Relaxed structures from a DFT study of N on O's site in amorphous InGaZnO4 of low density (5.53 g/cm³)

They can include metastable forms and reference structures, such as a clean host or a free molecule. Learned potentials proposed many of the starting structures, and made any amorphous part.

A periodic cell (Ga24In24NO95Zn24, charge -1), relaxed in HSE06:
168
Lattice="13.1285 0 0 0 13.1285 0 0 0 13.1285" pbc="T T T"
O 1.698 11.846 0.04
Ga 11.534 0.303 0.063
O 2.807 2.225 0.127
Zn 6.185 3.569 0.122
O 7.726 0.147 0.168
O 1.388 7.623 0.293
Zn 1.487 0.712 0.376
Zn 0.015 10.768 0.367
O 11.216 11.575 0.389
In 5.552 9.908 0.452
O 0.429 3.945 0.721
N 10.927 8.317 0.713
Zn 9.887 9.882 0.749
Ga 6.047 0.399 0.766
In 9.943 6.453 0.837
O 6.114 8.019 0.779
O 3.506 9.698 0.847
O 2.75 5.3 0.919
O 5.24 11.882 1.028
O 12.881 0.937 1.142
O 5.787 5.218 1.118
Zn 9.367 2.84 1.236
Zn 0.578 6.016 1.23
O 8.141 10.577 1.211
O 10.589 4.471 1.294
Ga 2.1 8.705 1.545
In 3.241 11.646 1.569
Zn 3.935 1.915 1.861
Zn 12.983 2.557 2.011
O 0.561 9.811 1.988
O 2.64 0.434 2.098
Ga 4.176 5.141 2.071
Zn 12.15 8.446 2.193
O 5.759 1.193 2.392
O 8.69 6.476 2.434
In 6.657 6.972 2.515
O 12.958 6.765 2.817
O 3.953 3.523 2.907
O 9.589 2.646 3.104
O 4.643 6.521 3.205
In 7.802 10.738 3.239
O 2.393 8.303 3.277
Zn 10.824 4.154 3.417
O 12.64 3.49 3.529
O 7.229 8.798 3.545
O 3.091 11.124 3.576
Zn 1.87 0.112 3.848
O 5.976 11.586 3.833
Ga 6.033 0.327 3.971
Zn 1.306 10.17 3.96
O 11.037 8.145 4.095
Ga 3.661 7.613 4.321
In 9.306 6.88 4.358
O 7.786 0.406 4.472
Ga 12.726 7.334 4.528
O 1.816 1.875 4.575
Ga 8.854 1.915 4.563
O 7.153 6.355 4.562
O 9.345 10.975 4.551
Ga 4.506 10.773 4.663
O 0.871 11.957 4.782
In 3.658 2.983 4.899
O 4.653 1.006 4.973
Ga 0.592 3.185 4.951
O 10.415 5.249 4.961
O 4.737 8.97 5.009
O 0.481 8.829 5.078
Zn 10.326 9.509 5.306
O 2.015 4.299 5.38
Ga 6.943 4.801 5.404
O 7.908 3.196 5.499
In 6.747 8.545 5.556
O 5.217 4.296 5.709
Zn 9.089 12.48 5.695
O 9.995 1.068 5.76
O 13.044 6.189 5.936
O 3.158 6.861 5.967
O 8.815 8.143 6.008
Ga 1.682 5.782 6.344
O 4.411 11.575 6.308
O 12.54 3.212 6.358
O 7.004 10.436 6.629
Ga 1.084 12.28 6.575
Ga 4.197 0.363 6.664
In 11.431 5.017 6.811
Zn 0.267 9.396 6.831
O 11.388 9.846 6.87
O 2.404 0.307 7.142
In 11.492 1.589 7.055
O 3.908 2.436 7.093
O 7.691 5.193 7.082
O 12.562 12.92 7.123
Ga 8.26 3.454 7.373
O 6.274 7.697 7.43
O 1.472 10.723 7.442
Ga 5.171 3.731 7.469
O 10.04 3.4 7.678
In 4.375 7.022 7.709
Ga 5.71 11.362 7.689
O 9.327 11.931 7.701
In 8.32 7.003 7.828
Zn 11.34 11.632 7.784
Zn 2.273 2.05 7.941
O 10.559 6.727 7.896
Ga 8.326 10.342 7.912
O 5.478 0.087 7.989
O 6.674 2.887 8.114
O 1.656 5.681 8.174
O 4.599 5.113 8.529
In 11.124 8.672 8.598
Zn 2.893 10.226 8.637
O 3.042 8.205 8.722
O 0.144 8.505 8.661
O 8.981 8.883 8.801
O 0.955 2.618 9.005
O 11.946 4.839 8.985
O 11.415 1.299 9.118
Ga 1.483 7.301 9.076
O 4.726 10.621 9.11
O 7.183 11.072 9.178
Zn 5.926 1.563 9.306
Zn 8.417 12.649 9.398
O 11.615 10.624 9.454
O 8.743 6.15 9.739
In 10.745 3.125 9.758
Ga 10.674 6.015 9.751
In 0.755 4.509 9.874
Zn 0.302 9.998 10.047
Zn 6.007 9.516 10.06
In 0.038 1.256 10.327
O 4.414 2.475 10.25
O 8.754 2.779 10.262
O 1.966 10.821 10.29
O 6.995 0.437 10.433
In 4.322 4.599 10.535
Zn 5.564 12.139 10.511
O 10.959 7.668 10.627
O 1 6.555 10.656
O 6.696 7.974 10.799
In 8.748 8.023 11.009
O 12.563 3.125 11.125
O 9.379 12.565 11.107
O 10.408 4.758 11.193
O 1.84 0.791 11.286
O 2.355 4.242 11.288
In 8.291 4.617 11.282
In 11.035 11.217 11.33
O 4.145 6.498 11.441
Ga 2.357 12.125 11.423
O 6.208 4.684 11.498
O 4.088 12.803 11.533
O 12.323 12.927 11.563
Ga 3.788 1.533 11.71
In 8.532 1.401 11.81
O 9.352 9.886 11.82
O 6.211 10.667 11.764
O 12.674 9.649 11.871
Zn 2.392 6.764 12.056
Ga 12.027 7.936 12.29
In 6.023 6.656 12.35
In 8.037 11.454 12.363
O 8.402 6.472 12.49
In 11.771 4.166 12.71
O 12.248 6.194 12.877
O 10.361 1.69 13.014
O 5.29 1.828 12.966
O 8.062 3.192 12.987
Ga 2.096 3.894 13.064
